Relaxed crystal structures

Ga2AsP (P-4m2), relaxed in HSE06:
{"group": "P-4m2", "cell": {"a": 3.943, "c": 11.127}, "sites": [["Ga", "1a", 0, 0, 0], ["Ga", "1d", 0, 0, 0.5], ["Ga", "2f", 0.5, 0.5, 0.2588], ["P", "2g", 0, 0.5, 0.3794], ["As", "2g", 0, 0.5, 0.8707]]}
